Relaxed structures: Bi2AsS2

The amount of Sb in Bi2AsS2 was varied, by putting it in place of one Bi atom (3-fold site) in cells of 50, 30 and 20 atoms. In each cell the atoms and the lattice relaxed.

Bi2AsS2 (C2/m), relaxed in r2SCAN+D3(BJ):
{"group": "C2/m", "cell": {"a": 10.832, "b": 4.055, "c": 12.688, "beta": 112.93}, "sites": [["As", "4i", 0.1152, 0, 0.0088], ["Bi", "4i", 0.0872, 0, 0.3975], ["Bi", "4i", 0.2264, 0.5, 0.1666], ["S", "4i", 0.0267, 0.5, 0.2368], ["S", "4i", 0.1682, 0.5, 0.5788]]}

Sb substituting for Bi (3-fold site) in Bi2AsS2 (C2/m), 5% Sb, relaxed in HSE06:
50
Lattice="10.9483 0 -0.1014 5.4741 10.1313 -0.0507 -4.9528 0 11.8596" pbc="T T T"
As 6.696 2.022 0.045
As 12.149 4.056 -0.011
As 6.675 6.075 0.04
As 12.17 8.109 -0.006
As 1.199 0 0.072
Bi 12.564 6.076 1.839
Bi 7.12 0 1.892
Bi 1.602 2.018 1.93
Bi 7.089 4.056 1.89
Bi 7.076 8.113 1.88
S 10.096 2.028 2.711
S 10.103 6.09 2.72
S 4.651 0 2.77
S 4.629 4.041 2.771
S 4.622 8.104 2.762
Bi 9.964 4.054 4.599
Bi 4.49 6.077 4.65
Bi 9.989 8.118 4.602
Bi -0.981 0 4.699
Bi 4.515 2.013 4.653
S 12.498 8.105 4.923
S 1.536 0 5
S 7.024 2.026 4.974
S 1.533 4.046 5.012
S 7.007 6.085 4.961
S 9.923 6.074 6.706
S 4.451 8.093 6.741
S 4.471 0 6.769
S -1.023 2.039 6.792
S 4.449 4.057 6.756
Bi 6.959 8.077 7.04
Bi 6.988 0 7.124
Bi 1.485 2.054 7.09
Bi 6.958 4.034 7.072
Bi 1.484 6.097 7.122
S 6.84 6.08 8.936
S 1.345 0 9.01
S 6.826 2.038 8.96
S 1.366 4.052 8.987
S 1.352 8.094 9.01
Bi 4.351 2.034 9.821
Bi 4.381 6.108 9.805
Bi 9.825 8.098 9.771
Sb -0.975 0 9.875
Bi -1.093 4.023 9.856
As 4.801 8.164 11.627
As 4.777 0 11.659
As -0.673 1.967 11.677
As 4.781 4.072 11.653
As -0.693 6.059 11.704

Sb substituting for Bi (3-fold site) in Bi2AsS2 (C2/m), 5% Sb, relaxed in PBEsol:
50
Lattice="10.6784 0 -0.0888 5.3392 10.1122 -0.0444 -4.8202 0 11.5186" pbc="T T T"
As 1.22 0 0.035
As 6.559 2.019 0.025
As 11.884 4.047 -0.023
As 6.544 6.065 0.022
As 11.898 8.093 -0.019
Bi 12.315 6.066 1.833
Bi 7 0 1.881
Bi 1.639 2.012 1.911
Bi 6.976 4.047 1.877
Bi 6.978 8.1 1.867
S 4.456 0 2.64
S 9.784 2.02 2.585
S 4.442 4.029 2.637
S 9.781 6.083 2.593
S 4.445 8.092 2.63
Bi 4.338 2.008 4.529
Bi 9.654 4.045 4.47
Bi 4.315 6.067 4.514
Bi 9.677 8.104 4.485
Bi -1.017 0 4.56
S 12.23 8.096 4.729
S 1.542 0 4.8
S 6.891 2.017 4.773
S 1.535 4.042 4.804
S 6.875 6.071 4.76
S 4.342 0 6.649
S 4.308 4.048 6.631
S 9.648 6.064 6.586
S 4.312 8.078 6.615
S -1.027 2.034 6.659
Bi 6.91 0 6.934
Bi 1.526 2.04 6.899
Bi 6.864 4.034 6.872
Bi 1.525 6.078 6.917
Bi 6.865 8.072 6.855
S 6.746 6.068 8.749
S 1.366 0 8.809
S 6.744 2.036 8.772
S 1.407 4.044 8.794
S 1.405 8.077 8.816
Bi 4.198 2.03 9.507
Bi -1.133 4.023 9.538
Bi 4.207 6.089 9.494
Bi 9.537 8.082 9.463
Sb -1.034 0 9.574
As 4.654 8.14 11.328
As 4.651 0 11.353
As -0.685 1.972 11.372
As 4.64 4.063 11.354
As -0.699 6.049 11.398

Sb substituting for Bi (3-fold site) in Bi2AsS2 (C2/m), 5% Sb, relaxed in r2SCAN:
50
Lattice="10.9849 0 -0.0839 5.4924 10.1725 -0.042 -4.9499 0 11.9174" pbc="T T T"
As 12.187 4.069 0.014
As 12.207 8.142 0.021
As 1.2 0 0.081
As 6.715 2.03 0.063
As 6.694 6.103 0.056
Bi 7.151 0 1.914
Bi 1.61 2.025 1.947
Bi 7.117 4.073 1.911
Bi 12.609 6.1 1.869
Bi 7.102 8.148 1.905
S 4.659 0 2.797
S 10.124 2.037 2.751
S 4.639 4.057 2.796
S 10.131 6.115 2.754
S 4.631 8.136 2.793
Bi -0.986 0 4.734
Bi 4.525 2.022 4.695
Bi 9.995 4.073 4.651
Bi 4.503 6.1 4.693
Bi 10.017 8.15 4.653
S 1.552 0 5.024
S 7.055 2.032 5
S 1.549 4.065 5.032
S 7.042 6.108 4.99
S 12.547 8.141 4.958
S 4.492 0 6.824
S -1.016 2.048 6.833
S 4.47 4.073 6.81
S 9.962 6.099 6.768
S 4.476 8.125 6.791
Bi 1.513 2.062 7.121
Bi 7.003 4.05 7.111
Bi 7.006 8.111 7.079
Bi 7.033 0 7.163
Bi 1.511 6.122 7.153
S 6.87 2.047 9.013
S 1.393 4.069 9.033
S 6.886 6.104 8.991
S 1.383 0 9.05
S 1.378 8.125 9.055
Bi 9.875 8.129 9.846
Sb -0.947 0 9.937
Bi 4.382 2.044 9.888
Bi -1.086 4.04 9.909
Bi 4.407 6.132 9.867
As 4.817 0 11.729
As -0.65 1.977 11.739
As 4.82 4.092 11.723
As 4.843 8.195 11.697
As -0.673 6.08 11.765

Sb substituting for Bi (3-fold site) in Bi2AsS2 (C2/m), 5% Sb, relaxed in r2SCAN+D3(BJ):
50
Lattice="10.8335 0 -0.0841 5.4167 10.1221 -0.042 -4.8834 0 11.7225" pbc="T T T"
As 12.033 4.05 0.004
As 6.616 6.073 0.046
As 12.05 8.099 0.009
As 1.204 0 0.065
As 6.634 2.023 0.051
Bi 7.077 0 1.895
Bi 1.623 2.014 1.928
Bi 7.048 4.053 1.892
Bi 12.465 6.069 1.85
Bi 7.04 8.108 1.886
S 4.565 0 2.731
S 9.962 2.025 2.681
S 4.548 4.033 2.726
S 9.965 6.09 2.683
S 4.545 8.097 2.723
Bi 4.433 2.01 4.615
Bi 9.825 4.052 4.564
Bi 4.408 6.07 4.606
Bi 9.849 8.112 4.573
Bi -1.001 0 4.65
S 12.379 8.101 4.844
S 1.536 0 4.908
S 6.962 2.021 4.886
S 1.529 4.045 4.916
S 6.946 6.077 4.874
S 4.432 0 6.744
S 4.404 4.052 6.727
S 9.821 6.07 6.685
S 4.409 8.085 6.709
S -1.008 2.037 6.751
Bi 1.523 2.047 7.01
Bi 6.936 4.031 6.996
Bi 1.52 6.091 7.038
Bi 6.94 8.075 6.968
Bi 6.973 0 7.055
S 1.373 0 8.927
S 6.803 2.036 8.89
S 1.394 4.048 8.908
S 6.811 6.074 8.866
S 1.386 8.086 8.932
Bi 4.291 2.033 9.709
Bi -1.108 4.025 9.734
Bi 4.309 6.097 9.692
Bi 9.707 8.089 9.667
Sb -0.979 0 9.764
As 4.741 0 11.544
As 4.74 4.07 11.542
As 4.759 8.149 11.515
As -0.658 1.973 11.557
As -0.677 6.052 11.584

Sb substituting for Bi (3-fold site) in Bi2AsS2 (C2/m), 8.33% Sb, relaxed in HSE06:
30
Lattice="-5.4766 -6.0763 0.0516 -5.4766 6.0763 0.0516 4.9568 0 -11.8676" pbc="T T T"
As 0.699 -2.028 -11.723
As -4.801 0 -11.696
As 0.699 2.028 -11.723
Bi 1.123 0 -9.883
Bi -4.4 -2.011 -9.829
Bi -4.4 2.011 -9.829
S -1.378 -4.043 -8.997
S -1.342 0 -8.989
S -1.378 4.043 -8.997
Bi -1.491 -2.016 -7.104
Bi -6.985 0 -7.06
Bi -1.491 2.016 -7.104
S -4.468 0 -6.759
S -4.452 -4.039 -6.735
S -4.452 4.039 -6.735
S -1.549 -4.046 -5.021
S -1.522 0 -4.993
S -1.549 4.046 -5.021
Bi -4.514 -2.047 -4.671
Bi -4.514 2.047 -4.671
Bi 0.998 0 -4.636
S -4.648 -4.043 -2.759
S -4.648 4.043 -2.759
S -4.651 0 -2.738
Bi -1.644 -2.043 -1.948
Sb -6.973 0 -1.875
Bi -1.644 2.043 -1.948
As -6.673 -1.974 -0.078
As -1.224 0 -0.108
As -6.673 1.974 -0.078

Sb substituting for Bi (3-fold site) in Bi2AsS2 (C2/m), 8.33% Sb, relaxed in PBEsol:
30
Lattice="-5.3414 -6.0608 0.0495 -5.3414 6.0608 0.0495 4.8331 0 -11.4984" pbc="T T T"
As 0.709 -2.02 -11.39
As -4.634 0 -11.375
As 0.709 2.02 -11.39
Bi -4.221 -2.006 -9.492
Bi 1.149 0 -9.536
Bi -4.221 2.006 -9.492
S -1.416 -4.033 -8.783
S -1.398 0 -8.778
S -1.416 4.033 -8.783
Bi -1.525 -2.011 -6.888
Bi -6.879 0 -6.853
Bi -1.525 2.011 -6.888
S -4.308 -4.037 -6.591
S -4.32 0 -6.616
S -4.308 4.037 -6.591
S -1.546 -4.034 -4.797
S -1.514 0 -4.771
S -1.546 4.034 -4.797
Bi -4.334 -2.036 -4.51
Bi 1.057 0 -4.487
Bi -4.334 2.036 -4.51
S -4.452 -4.029 -2.603
S -4.487 0 -2.597
S -4.452 4.029 -2.603
Bi -1.663 -2.035 -1.928
Bi -1.663 2.035 -1.928
Sb -6.893 0 -1.843
As -1.214 0 -0.078
As -6.551 -1.975 -0.045
As -6.551 1.975 -0.045

Sb substituting for Bi (3-fold site) in Bi2AsS2 (C2/m), 8.33% Sb, relaxed in r2SCAN:
30
Lattice="-5.493 -6.0984 0.0452 -5.493 6.0984 0.0452 4.9571 0 -11.9168" pbc="T T T"
As 0.687 -2.037 -11.771
As -4.833 0 -11.75
As 0.687 2.037 -11.771
Bi -4.428 -2.017 -9.876
Bi 1.114 0 -9.926
Bi -4.428 2.017 -9.876
S -1.405 -4.056 -9.038
S -1.369 0 -9.03
S -1.405 4.056 -9.038
Bi -1.514 -2.023 -7.134
Bi -7.022 0 -7.094
Bi -1.514 2.023 -7.134
S -4.474 -4.056 -6.783
S -4.488 0 -6.807
S -4.474 4.056 -6.783
S -1.562 -4.061 -5.04
S -1.539 0 -5.01
S -1.562 4.061 -5.04
Bi -4.526 -2.054 -4.705
Bi 0.998 0 -4.667
Bi -4.526 2.054 -4.705
S -4.656 -4.056 -2.783
S -4.656 0 -2.763
S -4.656 4.056 -2.783
Bi -1.65 -2.052 -1.957
Bi -1.65 2.052 -1.957
Sb -6.988 0 -1.891
As -6.686 -1.98 -0.087
As -1.223 0 -0.112
As -6.686 1.98 -0.087

Sb substituting for Bi (3-fold site) in Bi2AsS2 (C2/m), 8.33% Sb, relaxed in r2SCAN+D3(BJ):
30
Lattice="-5.4154 -6.0687 0.0458 -5.4154 6.0687 0.0458 4.8902 0 -11.7194" pbc="T T T"
As 0.691 -2.026 -11.584
As -4.742 0 -11.567
As 0.691 2.026 -11.584
Bi -4.327 -2.007 -9.699
Bi 1.13 0 -9.747
Bi -4.327 2.007 -9.699
S -1.406 -4.036 -8.912
S -1.377 0 -8.905
S -1.406 4.036 -8.912
Bi -1.522 -2.012 -7.019
Bi -6.953 0 -6.982
Bi -1.522 2.012 -7.019
S -4.403 -4.039 -6.699
S -4.417 0 -6.724
S -4.403 4.039 -6.699
S -1.544 -4.041 -4.924
S -1.517 0 -4.893
S -1.544 4.041 -4.924
Bi -4.429 -2.044 -4.617
Bi 1.026 0 -4.577
Bi -4.429 2.044 -4.617
S -4.562 -4.034 -2.707
S -4.574 0 -2.695
S -4.562 4.034 -2.707
Bi -1.659 -2.04 -1.94
Sb -6.929 0 -1.868
Bi -1.659 2.04 -1.94
As -6.61 -1.974 -0.076
As -1.215 0 -0.104
As -6.61 1.974 -0.076

Sb substituting for Bi (3-fold site) in Bi2AsS2 (C2/m), 12.5% Sb, relaxed in HSE06:
20
Lattice="-5.4705 2.0211 0.0616 5.4729 6.069 -0.0602 -0.4991 -2.0248 -11.8057" pbc="T T T"
As -4.756 -0.005 -11.66
As 0.714 2.022 -11.739
Bi 1.094 0.004 -9.877
Bi 1.118 4.035 -9.876
S -1.361 -0.001 -8.994
S -1.34 4.045 -8.988
Bi 3.99 4.044 -7.168
Bi -1.491 2.031 -7.089
S 1.033 2.017 -6.772
S 1.031 6.072 -6.788
S -1.544 0.01 -5.011
S -1.513 4.031 -5.003
Bi 1.005 4.03 -4.652
Bi -4.503 2.027 -4.648
S 0.838 2.016 -2.803
S 0.811 6.067 -2.769
Bi -1.634 2.026 -1.96
Sb -1.522 6.067 -1.92
As 4.271 6.032 -0.195
As -1.207 4.083 -0.132

Sb substituting for Bi (3-fold site) in Bi2AsS2 (C2/m), 12.5% Sb, relaxed in PBEsol:
20
Lattice="-5.3338 2.0117 0.0574 5.3415 6.0558 -0.0595 -0.4912 -2.0145 -11.441" pbc="T T T"
As 0.737 2.018 -11.42
As -4.61 -0.005 -11.331
Bi -4.204 2.022 -9.479
Bi 1.156 4.024 -9.54
S -1.403 0.002 -8.782
S -1.384 4.032 -8.781
Bi 3.82 4.035 -6.951
Bi -1.525 2.029 -6.88
S 1.039 2.018 -6.633
S 1.04 6.052 -6.647
S -1.543 0.009 -4.79
S -1.5 4.024 -4.783
Bi -4.323 2.015 -4.493
Bi 1.067 4.022 -4.5
S 0.892 2.011 -2.65
S 0.855 6.056 -2.626
Bi -1.658 2.025 -1.94
Sb 3.776 4.042 -1.947
As 4.131 6.027 -0.158
As -1.202 4.071 -0.099

Sb substituting for Bi (3-fold site) in Bi2AsS2 (C2/m), 12.5% Sb, relaxed in r2SCAN:
20
Lattice="-5.4892 2.0255 0.0535 5.4958 6.0937 -0.0539 -0.5191 -2.0297 -11.8647" pbc="T T T"
As 0.7 2.03 -11.789
As -4.789 -0.006 -11.716
Bi 1.082 0.007 -9.919
Bi 1.107 4.05 -9.92
S -1.39 0 -9.039
S -1.368 4.06 -9.032
Bi 3.987 4.062 -7.193
Bi -1.515 2.038 -7.122
S 1.027 2.026 -6.817
S 1.026 6.093 -6.833
S -1.561 0.012 -5.033
S -1.529 4.047 -5.027
Bi -4.522 2.031 -4.683
Bi 1.006 4.045 -4.69
S 0.845 2.024 -2.826
S 0.826 6.091 -2.792
Bi -1.639 2.035 -1.968
Sb -1.516 6.092 -1.929
As 4.299 6.058 -0.19
As -1.2 4.101 -0.135

Sb substituting for Bi (3-fold site) in Bi2AsS2 (C2/m), 12.5% Sb, relaxed in r2SCAN+D3(BJ):
20
Lattice="-5.4099 2.0166 0.0529 5.4153 6.0637 -0.0534 -0.5105 -2.0199 -11.6705" pbc="T T T"
As 0.706 2.02 -11.609
As -4.708 -0.005 -11.533
Bi -4.31 2.024 -9.691
Bi 1.125 4.031 -9.746
S -1.394 0 -8.915
S -1.373 4.04 -8.909
Bi 3.897 4.04 -7.079
Bi -1.524 2.029 -7.012
S 1.017 6.064 -6.753
S 1.019 2.017 -6.738
S -1.544 0.012 -4.919
S -1.508 4.027 -4.912
Bi -4.424 2.022 -4.601
Bi 1.032 4.026 -4.6
S 0.859 2.013 -2.754
S 0.831 6.063 -2.724
Bi -1.65 2.025 -1.952
Sb -1.533 6.062 -1.907
As 4.219 6.031 -0.179
As -1.197 4.079 -0.125
